Relaxed structures from a DFT study of interstitial La at the Lomer edge dislocation in Si (Fd-3m)

They can include metastable forms and reference structures, such as a clean host or a free molecule. Learned potentials proposed many of the starting structures, and made any amorphous part.

The defect in the dipole's cell (LaSi560, net moment 0.9 μB), relaxed in r2SCAN:
561
Lattice="19.118 -19.3038 -1.9265 19.1181 19.3038 1.9234 0 0 15.3992" pbc="T T T"
Si 19.208 -17.247 -0.002
Si 21.224 -15.863 -0.003
Si 17.403 -15.834 -0.002
Si 15.893 -11.682 -0.001
Si 19.632 -11.738 -0.002
Si 23.474 -11.732 -0.003
Si 12.126 -11.554 -0.001
Si 25.454 -10.368 -0.003
Si 10.194 -10.29 -0.001
Si 14.051 -10.292 -0.002
Si 17.784 -10.32 -0.002
Si 21.555 -10.345 -0.003
Si 8.28 -6.471 -0.002
Si 12.119 -6.471 -0.002
Si 15.828 -6.309 -0.002
Si 19.528 -6.197 -0.004
Si 23.39 -6.174 -0.006
Si 31.334 -6.106 -0.037
Si 27.365 -6.039 0.01
Si 10.199 -5.236 -0.002
Si 6.499 -5.021 -0.002
Si 13.9 -5.021 -0.002
Si 17.577 -4.812 -0.002
Si 21.386 -4.802 -0.001
Si 33.378 -4.769 -0.017
Si 25.28 -4.745 -0.002
Si 29.407 -4.675 -0.037
Si 9.008 -1.243 -0.003
Si 11.388 -1.242 -0.002
Si 5.422 -0.762 -0.002
Si 14.971 -0.761 -0.003
Si 1.556 -0.707 -0.003
Si 18.825 -0.705 -0.005
Si 22.675 -0.665 -0.007
Si 35.929 -0.671 -0.007
Si 32.01 -0.556 -0.005
Si 26.463 -0.466 -0.024
Si 18.865 -18.589 1.925
Si 17.585 -14.482 1.925
Si 21.4 -14.494 1.923
Si 19.537 -13.104 1.923
Si 23.401 -13.133 1.922
Si 15.826 -12.996 1.923
Si 10.197 -9.009 1.924
Si 14.053 -9.008 1.923
Si 17.784 -8.984 1.923
Si 21.554 -8.955 1.922
Si 25.452 -8.934 1.922
Si 29.322 -8.934 1.922
Si 8.265 -7.745 1.924
Si 12.129 -7.745 1.923
Si 15.896 -7.621 1.923
Si 19.63 -7.562 1.923
Si 23.473 -7.57 1.922
Si 27.386 -7.493 1.923
Si 10.197 -3.992 1.923
Si 6.597 -3.722 1.923
Si 13.797 -3.721 1.923
Si 17.356 -3.459 1.923
Si 21.126 -3.435 1.922
Si 24.939 -3.381 1.923
Si 29.661 -3.396 1.922
Si 33.67 -3.407 1.922
Si 8.513 -2.475 1.923
Si 11.88 -2.475 1.924
Si 5.008 -2.095 1.924
Si 15.385 -2.094 1.923
Si 19.148 -2.046 1.923
Si 22.941 -2.024 1.923
Si 31.826 -2.017 1.922
Si 35.678 -2.031 1.922
Si 26.595 -1.793 1.923
La 29.133 -0.62 1.922
Si 7.945 1.898 1.924
Si 12.445 1.898 1.924
Si 3.946 2.024 1.924
Si 16.434 2.028 1.923
Si 20.28 2.063 1.923
Si 24.042 2.139 1.923
Si 34.537 2.108 1.922
Si 27.608 2.516 1.922
Si 30.989 2.484 1.923
Si 10.197 3.113 1.924
Si 6.05 3.346 1.923
Si 14.338 3.346 1.924
Si 18.275 3.442 1.923
Si 22.072 3.491 1.923
Si 25.664 3.736 1.923
Si 32.929 3.72 1.922
Si 29.311 4.01 1.923
Si 8.261 7.483 1.923
Si 12.133 7.479 1.923
Si 16.039 7.564 1.923
Si 19.871 7.571 1.923
Si 23.609 7.628 1.922
Si 27.38 7.751 1.922
Si 10.2 8.923 1.923
Si 14.065 8.923 1.921
Si 17.952 8.959 1.923
Si 21.72 8.987 1.922
Si 25.455 9.012 1.922
Si 23.692 12.993 1.921
Si 16.145 13.117 1.915
Si 19.996 13.103 1.92
Si 18.138 14.492 1.921
Si 21.943 14.488 1.922
Si 21.223 -15.863 3.849
Si 17.4 -15.838 3.85
Si 15.894 -11.681 3.848
Si 19.632 -11.738 3.848
Si 23.474 -11.732 3.848
Si 25.454 -10.368 3.848
Si 10.195 -10.289 3.85
Si 14.053 -10.291 3.849
Si 17.785 -10.32 3.848
Si 21.556 -10.345 3.848
Si 8.28 -6.471 3.849
Si 12.119 -6.47 3.849
Si 15.828 -6.308 3.849
Si 19.528 -6.197 3.849
Si 27.366 -6.038 3.835
Si 10.199 -5.236 3.849
Si 6.499 -5.021 3.849
Si 13.9 -5.02 3.849
Si 17.577 -4.812 3.847
Si 21.386 -4.801 3.846
Si 25.28 -4.745 3.847
Si 9.008 -1.242 3.849
Si 11.388 -1.241 3.849
Si 14.972 -0.761 3.849
Si 32.01 -0.557 3.849
Si 7.553 0.548 3.849
Si 12.841 0.551 3.849
Si 20.628 0.725 3.85
Si 34.128 0.778 3.847
Si 10.195 4.574 3.849
Si 6.175 4.743 3.849
Si 14.214 4.742 3.849
Si 18.102 4.808 3.85
Si 33.012 5.023 3.848
Si 8.236 6.038 3.849
Si 12.157 6.037 3.849
Si 16.107 6.167 3.85
Si 19.957 6.21 3.85
Si 23.667 6.317 3.848
Si 27.384 6.478 3.849
Si 31.234 6.478 3.85
Si 17.962 10.345 3.849
Si 21.728 10.321 3.847
Si 25.461 10.296 3.847
Si 14.072 10.353 3.849
Si 16.047 11.727 3.849
Si 19.885 11.741 3.848
Si 23.617 11.683 3.847
Si 12.153 11.798 3.849
Si 22.153 15.842 3.848
Si 18.373 15.853 3.848
Si 20.356 17.252 3.848
Si 19.208 -17.247 3.851
Si 12.128 -11.552 3.852
Si 23.39 -6.173 3.851
Si 31.334 -6.106 3.882
Si 33.378 -4.768 3.861
Si 29.408 -4.674 3.882
Si 5.422 -0.762 3.85
Si 1.556 -0.707 3.852
Si 18.825 -0.705 3.851
Si 22.675 -0.665 3.854
Si 35.929 -0.671 3.851
Si 26.463 -0.465 3.87
Si 3.615 0.672 3.85
Si 16.772 0.68 3.85
Si 24.417 0.852 3.883
Si 28.027 1.319 3.916
Si 30.519 1.276 3.895
Si 21.902 4.836 3.853
Si 25.598 5.033 3.852
Si 29.31 5.25 3.852
Si 29.316 -3.119 5.744
Si 27.025 -1.878 5.74
Si 18.857 -18.593 5.774
Si 17.585 -14.483 5.775
Si 21.401 -14.493 5.773
Si 19.537 -13.105 5.773
Si 23.402 -13.133 5.773
Si 15.828 -12.994 5.774
Si 10.198 -9.008 5.774
Si 14.054 -9.007 5.774
Si 17.784 -8.985 5.774
Si 21.553 -8.957 5.774
Si 25.454 -8.93 5.771
Si 29.32 -8.93 5.773
Si 8.266 -7.744 5.774
Si 12.13 -7.744 5.774
Si 15.897 -7.62 5.774
Si 19.629 -7.564 5.773
Si 23.47 -7.572 5.774
Si 27.384 -7.479 5.766
Si 10.198 -3.99 5.773
Si 6.589 -3.72 5.774
Si 13.809 -3.719 5.774
Si 17.388 -3.457 5.772
Si 21.205 -3.434 5.771
Si 25.145 -3.34 5.764
Si 33.482 -3.349 5.772
Si 8.51 -2.475 5.773
Si 11.887 -2.475 5.774
Si 4.994 -2.096 5.774
Si 15.405 -2.095 5.773
Si 19.196 -2.05 5.772
Si 23.045 -2.018 5.771
Si 35.583 -2.023 5.775
Si 31.577 -1.907 5.771
Si 7.945 1.898 5.774
Si 12.445 1.897 5.775
Si 3.946 2.024 5.775
Si 16.434 2.028 5.775
Si 20.28 2.062 5.777
Si 24.031 2.144 5.811
Si 34.534 2.1 5.779
Si 30.997 2.491 5.825
Si 10.196 3.113 5.775
Si 6.05 3.346 5.774
Si 14.338 3.346 5.775
Si 18.275 3.441 5.776
Si 22.067 3.498 5.789
Si 25.657 3.739 5.784
Si 32.933 3.72 5.773
Si 29.306 4.006 5.778
Si 8.261 7.484 5.774
Si 12.133 7.48 5.775
Si 16.039 7.564 5.775
Si 19.872 7.57 5.776
Si 23.61 7.628 5.774
Si 27.38 7.752 5.775
Si 10.2 8.924 5.775
Si 14.065 8.923 5.777
Si 17.952 8.959 5.776
Si 21.72 8.987 5.773
Si 25.455 9.013 5.773
Si 23.692 12.994 5.773
Si 16.144 13.118 5.782
Si 19.996 13.104 5.776
Si 18.138 14.493 5.776
Si 21.943 14.489 5.773
Si 27.595 2.519 5.851
Si 19.205 -17.249 7.698
Si 21.221 -15.865 7.697
Si 17.395 -15.843 7.697
Si 15.895 -11.681 7.699
Si 19.632 -11.738 7.698
Si 23.475 -11.73 7.697
Si 12.13 -11.551 7.699
Si 25.455 -10.364 7.697
Si 10.197 -10.289 7.699
Si 14.054 -10.29 7.699
Si 17.785 -10.32 7.699
Si 21.556 -10.345 7.699
Si 8.278 -6.469 7.699
Si 12.119 -6.469 7.698
Si 15.831 -6.307 7.698
Si 19.533 -6.195 7.697
Si 23.397 -6.166 7.695
Si 27.35 -6.034 7.692
Si 31.279 -6.043 7.693
Si 10.198 -5.235 7.698
Si 6.495 -5.02 7.699
Si 13.902 -5.02 7.698
Si 17.583 -4.812 7.697
Si 21.396 -4.804 7.696
Si 25.289 -4.737 7.692
Si 33.34 -4.746 7.697
Si 29.313 -4.57 7.69
Si 9.008 -1.242 7.698
Si 11.39 -1.242 7.699
Si 5.418 -0.764 7.7
Si 14.979 -0.763 7.698
Si 1.548 -0.709 7.7
Si 18.842 -0.71 7.698
Si 22.705 -0.674 7.699
Si 35.913 -0.67 7.699
Si 26.637 -0.554 7.691
Si 31.971 -0.554 7.697
Si 7.551 0.547 7.699
Si 12.845 0.549 7.699
Si 3.61 0.67 7.699
Si 16.782 0.676 7.698
Si 20.647 0.716 7.697
Si 24.501 0.773 7.7
Si 34.104 0.762 7.698
Si 28.11 1.222 7.719
Si 30.492 1.219 7.715
Si 10.195 4.574 7.7
Si 6.175 4.743 7.699
Si 14.213 4.742 7.7
Si 18.101 4.808 7.701
Si 21.899 4.839 7.712
Si 25.594 5.039 7.707
Si 33.017 5.023 7.7
Si 29.311 5.249 7.706
Si 8.236 6.038 7.7
Si 12.156 6.037 7.701
Si 16.106 6.167 7.702
Si 19.954 6.212 7.705
Si 23.664 6.32 7.702
Si 27.386 6.477 7.7
Si 31.236 6.476 7.699
Si 14.082 10.338 7.716
Si 17.963 10.345 7.702
Si 21.729 10.322 7.698
Si 25.461 10.297 7.698
Si 16.049 11.723 7.707
Si 19.886 11.74 7.7
Si 23.618 11.683 7.698
Si 12.17 11.776 7.722
Si 22.128 15.845 7.698
Si 18.306 15.866 7.699
Si 20.319 17.252 7.699
Si 18.856 -18.593 9.622
Si 17.584 -14.484 9.62
Si 21.401 -14.494 9.621
Si 19.536 -13.106 9.621
Si 23.402 -13.133 9.621
Si 15.828 -12.995 9.623
Si 10.197 -9.007 9.623
Si 14.054 -9.006 9.623
Si 17.785 -8.983 9.623
Si 21.556 -8.952 9.622
Si 25.453 -8.928 9.622
Si 29.313 -8.923 9.622
Si 8.265 -7.744 9.623
Si 12.13 -7.744 9.623
Si 15.898 -7.619 9.623
Si 19.631 -7.562 9.623
Si 23.475 -7.565 9.622
Si 27.381 -7.477 9.622
Si 10.199 -3.99 9.623
Si 6.588 -3.719 9.623
Si 13.811 -3.719 9.623
Si 17.392 -3.457 9.622
Si 21.212 -3.435 9.622
Si 25.155 -3.345 9.622
Si 33.469 -3.348 9.622
Si 29.309 -3.114 9.622
Si 8.51 -2.475 9.623
Si 11.888 -2.476 9.623
Si 4.991 -2.096 9.624
Si 15.408 -2.096 9.623
Si 19.202 -2.052 9.623
Si 23.055 -2.024 9.623
Si 35.574 -2.024 9.622
Si 27.049 -1.9 9.622
Si 31.569 -1.906 9.622
Si 7.944 1.897 9.623
Si 12.448 1.896 9.623
Si 3.944 2.023 9.624
Si 16.441 2.025 9.623
Si 20.293 2.056 9.622
Si 24.08 2.104 9.622
Si 34.527 2.097 9.621
Si 27.609 2.481 9.621
Si 30.998 2.475 9.622
Si 10.197 3.111 9.623
Si 6.049 3.345 9.623
Si 14.341 3.344 9.624
Si 18.284 3.436 9.622
Si 22.096 3.468 9.623
Si 25.684 3.721 9.622
Si 32.925 3.715 9.622
Si 29.307 3.987 9.622
Si 8.26 7.485 9.625
Si 12.13 7.481 9.626
Si 16.04 7.56 9.631
Si 19.866 7.578 9.625
Si 23.608 7.634 9.623
Si 27.381 7.754 9.623
Si 10.197 8.927 9.625
Si 14.068 8.917 9.636
Si 17.948 8.962 9.627
Si 21.718 8.991 9.624
Si 25.455 9.015 9.623
Si 23.686 12.996 9.622
Si 16.116 13.134 9.624
Si 19.982 13.109 9.623
Si 18.117 14.496 9.624
Si 21.933 14.489 9.623
Si 19.208 -17.247 11.545
Si 21.223 -15.864 11.546
Si 17.4 -15.838 11.545
Si 15.893 -11.682 11.548
Si 19.632 -11.739 11.546
Si 23.475 -11.73 11.546
Si 12.128 -11.552 11.545
Si 25.455 -10.365 11.547
Si 10.195 -10.289 11.547
Si 14.053 -10.291 11.547
Si 17.784 -10.321 11.548
Si 21.555 -10.345 11.545
Si 8.278 -6.469 11.548
Si 12.119 -6.469 11.548
Si 15.83 -6.307 11.548
Si 19.533 -6.195 11.548
Si 23.397 -6.165 11.549
Si 10.198 -5.235 11.548
Si 6.495 -5.021 11.548
Si 13.902 -5.02 11.548
Si 17.583 -4.812 11.548
Si 21.396 -4.803 11.548
Si 33.34 -4.745 11.547
Si 9.008 -1.242 11.547
Si 11.39 -1.242 11.548
Si 5.418 -0.763 11.548
Si 14.979 -0.763 11.547
Si 1.548 -0.709 11.548
Si 18.842 -0.71 11.547
Si 22.705 -0.673 11.546
Si 35.913 -0.67 11.544
Si 31.971 -0.554 11.547
Si 7.551 0.547 11.548
Si 12.845 0.549 11.548
Si 3.61 0.67 11.548
Si 16.782 0.676 11.547
Si 20.647 0.716 11.547
Si 24.501 0.773 11.545
Si 34.104 0.762 11.544
Si 28.11 1.222 11.524
Si 30.492 1.219 11.529
Si 10.195 4.573 11.548
Si 6.174 4.743 11.548
Si 14.213 4.74 11.548
Si 18.106 4.802 11.546
Si 21.9 4.838 11.534
Si 25.595 5.037 11.537
Si 33.017 5.022 11.544
Si 29.311 5.248 11.538
Si 8.235 6.037 11.548
Si 12.155 6.035 11.548
Si 16.113 6.157 11.548
Si 19.956 6.209 11.541
Si 23.665 6.318 11.543
Si 27.386 6.476 11.545
Si 31.236 6.475 11.545
Si 21.724 10.325 11.548
Si 25.459 10.299 11.547
Si 14.059 10.367 11.549
Si 17.954 10.352 11.549
Si 16.036 11.735 11.549
Si 19.879 11.744 11.548
Si 23.614 11.684 11.547
Si 12.133 11.822 11.549
Si 22.124 15.845 11.548
Si 18.299 15.866 11.548
Si 20.314 17.251 11.548
Si 27.35 -6.034 11.552
Si 31.279 -6.043 11.552
Si 25.289 -4.737 11.552
Si 29.313 -4.571 11.555
Si 26.637 -0.554 11.554
Si 24.031 2.143 13.435
Si 27.595 2.517 13.393
Si 30.997 2.491 13.42
Si 18.865 -18.589 13.471
Si 17.585 -14.482 13.47
Si 21.4 -14.494 13.471
Si 19.537 -13.104 13.471
Si 23.401 -13.133 13.471
Si 15.826 -12.996 13.473
Si 10.197 -9.01 13.472
Si 14.052 -9.008 13.472
Si 17.784 -8.985 13.472
Si 21.552 -8.957 13.47
Si 25.454 -8.931 13.473
Si 29.32 -8.93 13.471
Si 8.266 -7.746 13.472
Si 12.129 -7.745 13.472
Si 15.896 -7.622 13.472
Si 19.629 -7.564 13.471
Si 23.47 -7.572 13.47
Si 27.384 -7.48 13.477
Si 10.198 -3.99 13.473
Si 6.589 -3.72 13.472
Si 13.809 -3.719 13.473
Si 17.388 -3.457 13.472
Si 21.205 -3.433 13.473
Si 25.144 -3.34 13.48
Si 33.482 -3.349 13.473
Si 29.317 -3.12 13.501
Si 8.51 -2.475 13.472
Si 11.887 -2.475 13.473
Si 4.994 -2.096 13.473
Si 15.405 -2.095 13.473
Si 19.196 -2.049 13.473
Si 23.045 -2.018 13.474
Si 35.582 -2.023 13.469
Si 27.025 -1.878 13.505
Si 31.577 -1.907 13.474
Si 7.944 1.897 13.472
Si 12.445 1.897 13.472
Si 3.946 2.024 13.472
Si 16.434 2.027 13.471
Si 20.282 2.06 13.469
Si 34.534 2.1 13.463
Si 10.196 3.112 13.472
Si 6.05 3.345 13.472
Si 14.337 3.345 13.472
Si 18.277 3.438 13.472
Si 22.067 3.497 13.456
Si 25.658 3.738 13.461
Si 32.932 3.72 13.471
Si 29.306 4.005 13.467
Si 8.261 7.484 13.472
Si 12.131 7.481 13.471
Si 16.042 7.559 13.466
Si 19.873 7.569 13.468
Si 23.61 7.627 13.469
Si 27.38 7.752 13.469
Si 10.197 8.927 13.472
Si 14.069 8.916 13.461
Si 17.953 8.956 13.469
Si 21.721 8.986 13.47
Si 25.455 9.012 13.47
Si 23.686 12.996 13.472
Si 16.116 13.135 13.474
Si 19.982 13.109 13.473
Si 18.117 14.496 13.473
Si 21.933 14.489 13.472
Si 28.027 1.318 15.328
Si 7.553 0.548 15.398
Si 12.841 0.55 15.397
Si 3.615 0.672 15.398
Si 16.772 0.68 15.396
Si 20.629 0.723 15.396
Si 34.128 0.778 15.396
Si 24.418 0.852 15.363
Si 30.519 1.277 15.35
Si 10.195 4.574 15.397
Si 6.175 4.743 15.398
Si 14.214 4.742 15.397
Si 18.101 4.808 15.396
Si 21.902 4.836 15.392
Si 25.598 5.033 15.392
Si 33.012 5.023 15.396
Si 29.31 5.25 15.392
Si 8.236 6.038 15.397
Si 12.156 6.037 15.397
Si 16.106 6.167 15.396
Si 19.956 6.209 15.395
Si 23.667 6.317 15.396
Si 27.384 6.478 15.395
Si 31.234 6.478 15.394
Si 14.082 10.338 15.382
Si 17.965 10.342 15.393
Si 21.73 10.32 15.395
Si 25.461 10.295 15.396
Si 16.05 11.721 15.389
Si 19.887 11.739 15.395
Si 23.618 11.682 15.395
Si 12.17 11.775 15.375
Si 22.127 15.845 15.397
Si 18.306 15.866 15.397
Si 20.319 17.252 15.396
